Relaxed surfaces of BaPbAl4B4O14 (P-1)

Miller indices refer to the conventional cell with roughly a = 5.0 Å, b = 8.1 Å, c = 15.5 Å, alpha = 89.3°, beta = 86.0°, gamma = 83.6°. A slab's termination, or an adsorbate's site, needn't be the most stable one. Unless it was free, the lattice is the bulk crystal's, which may come from another functional.

A (001) slab (16 Al, 16 B, 4 Ba, 56 O and 4 Pb atoms), relaxed in r2SCAN with the first 50 atoms held:
96
Lattice="4.9567 0 0 0.9068 8.0872 0 0 0 46.4236" pbc="T T F"
Ba 0.749 6.202 15.429
Ba 2.296 2.023 15.566
O 2.405 7.72 16.926
O 4.106 4.677 16.986
O 1.727 4.456 17.263
O 4.758 7.798 17.432
O 0.42 2.093 17.622
B 2.996 4.359 17.711
B 3.459 7.818 17.791
Al 5.215 3.742 18.127
Al 0.339 0.472 18.234
O 3.378 3.745 18.907
O 2.06 0.061 19.052
O 0.923 4.121 19.77
O 4.575 0.454 19.912
Al 2.644 3.719 20.571
Al 2.728 0.439 20.684
B 5.379 4.488 21.021
B 5.841 7.896 21.1
O 2.545 2.095 21.173
O 4.072 4.554 21.342
O 2.163 7.744 21.529
O 4.719 7.544 21.785
O 1.497 4.602 21.877
Pb 3.032 6.075 23.095
Pb 1.083 2.22 23.328
O 2.618 3.692 24.547
O 4.353 0.751 24.639
O 1.952 0.55 24.895
O 5 3.74 25.082
B 3.231 0.398 25.323
O 1.57 6.2 25.25
B 3.693 3.806 25.403
Al 1.387 7.855 25.74
Al 1.471 4.575 25.852
O 4.497 7.84 26.511
O 3.193 4.173 26.653
O 1.149 0.146 27.372
O 0.737 4.549 27.517
Al 3.776 7.822 28.189
Al 3.857 4.552 28.296
B 0.656 0.476 28.633
B 1.119 3.935 28.712
O 3.695 6.202 28.802
O 4.314 0.496 28.992
O 2.388 3.838 29.16
O 4.966 3.617 29.438
O 1.71 0.575 29.498
Ba 1.819 6.271 30.857
Ba 3.366 2.092 30.994
Pb 4.823 2.11 8.116
O 3.2 0.647 9.123
O 1.497 3.492 9.162
O 0.78 0.562 9.515
O 3.91 3.541 9.651
B 2.081 0.37 9.872
O 5.325 6.106 9.888
B 2.589 3.704 9.964
Al 5.19 7.736 10.316
Al 5.354 4.497 10.408
O 3.376 7.88 11.071
O 2.152 4.194 11.185
O 0.022 0.035 11.949
O 4.621 4.347 12.063
Al 2.663 7.77 12.756
Al 2.822 4.485 12.853
B 4.497 0.403 13.2
B 5.031 3.831 13.29
O 2.656 6.14 13.348
O 3.199 0.459 13.555
O 1.358 3.744 13.701
O 0.599 0.507 14.064
O 3.935 3.604 14.068
O 5.137 4.69 32.355
O 3.516 7.788 32.36
O 2.757 4.55 32.723
O 0.916 7.835 32.869
O 1.46 2.155 33.075
B 4.041 4.463 33.134
B 4.575 7.891 33.223
Al 1.293 3.809 33.57
Al 1.452 0.525 33.667
O 4.451 3.947 34.361
O 3.186 0.172 34.475
O 1.963 4.1 35.238
O 0.739 0.414 35.353
Al 3.717 3.797 36.016
Al 3.881 0.558 36.107
O 3.746 2.188 36.536
B 1.526 4.59 36.459
B 2.034 7.924 36.551
O 5.162 4.753 36.773
O 3.335 7.732 36.908
O 2.618 4.803 37.262
O 0.915 7.647 37.301
Pb 4.249 6.184 38.307
